Relaxed structures: CaIn2Si2

The amount of Pb in CaIn2Si2 was varied, by putting it in place of one In atom (site 1 of 2) in cells of 30, 20 and 10 atoms. In each cell the atoms and the lattice relaxed.

Pb substituting for In (site 1 of 2) in CaIn2Si2 (P4mm), 8.33% Pb, relaxed in PBEsol (VASP):
30
Lattice="4.3745 4.3914 7.1082 4.3745 4.3914 -7.1082 -4.4186 8.8276 0" pbc="T T T"
In 2.237 8.806 -6.676
Si 4.378 4.399 -4.888
Ca 2.173 6.602 -4.056
Ca 2.125 11.025 -4.087
Si -1.964 6.612 -1.153
Si 6.309 6.592 -1.153
Si 2.178 2.232 -1.13
Si 2.173 6.602 -1.081
Si 2.167 10.972 -1.13
Si 6.547 10.993 -1.089
Pb 4.338 15.407 0.236
In -0.002 2.189 0.449
In -2.162 8.832 0.388
In 6.483 8.789 0.432
In -0.037 11.016 0.432
In 4.348 11.015 0.449
In 2.089 13.2 0.388
In 2.168 4.392 0.46
In 2.178 8.812 0.46
In 0.042 6.619 0.571
In 4.303 6.585 0.571
Si 4.342 13.197 2.221
Si -0.002 4.405 2.34
Si -0.022 8.842 2.32
Si 4.348 8.799 2.34
Si -0.051 13.189 2.32
Ca -2.228 11.006 3.017
Ca 2.155 11.025 3.017
Ca 2.176 15.398 3.021
Ca 2.173 6.602 3.105

Pb substituting for In (site 1 of 2) in CaIn2Si2 (P4mm), 12.5% Pb, relaxed in PBEsol (VASP):
20
Lattice="-8.8122 -0.0004 0 -0.0003 -8.7922 0 4.4059 -4.3959 7.005" pbc="T T T"
In 0 -6.594 0.289
In -6.474 -8.875 0.361
In -2.339 -8.875 0.361
In -6.474 -4.314 0.361
In -2.339 -4.314 0.361
In -4.406 -6.594 0.591
In -4.406 -2.198 1.245
Si 0 -8.927 1.96
Si 0 -4.262 1.96
Si -4.406 -8.657 2.547
Si -4.407 -4.532 2.547
Ca -6.741 -6.595 2.959
Ca -2.072 -6.594 2.959
Ca -1.917 -2.198 3.092
Ca 1.917 -2.198 3.092
Si -1.238 -6.594 5.836
Si 1.238 -6.594 5.836
Si -2.123 -10.99 5.966
Si 2.123 -10.99 5.966
Pb -4.406 -6.594 6.795

Pb substituting for In (site 1 of 2) in CaIn2Si2 (P4mm), 25% Pb, relaxed in PBEsol (VASP):
10
Lattice="-4.6175 4.3185 0 4.6178 4.3182 0 0 0 -7.034" pbc="T T T"
Pb 0 6.478 -6.95
In -2.309 4.318 -6.555
In 2.309 4.318 -6.555
In 0 2.159 -6.396
Si 0 4.427 -4.773
Si 0 8.528 -4.773
Ca -2.264 6.478 -4.009
Ca 2.265 6.477 -4.009
Si -2.014 2.159 -1.091
Si 2.014 2.159 -1.091
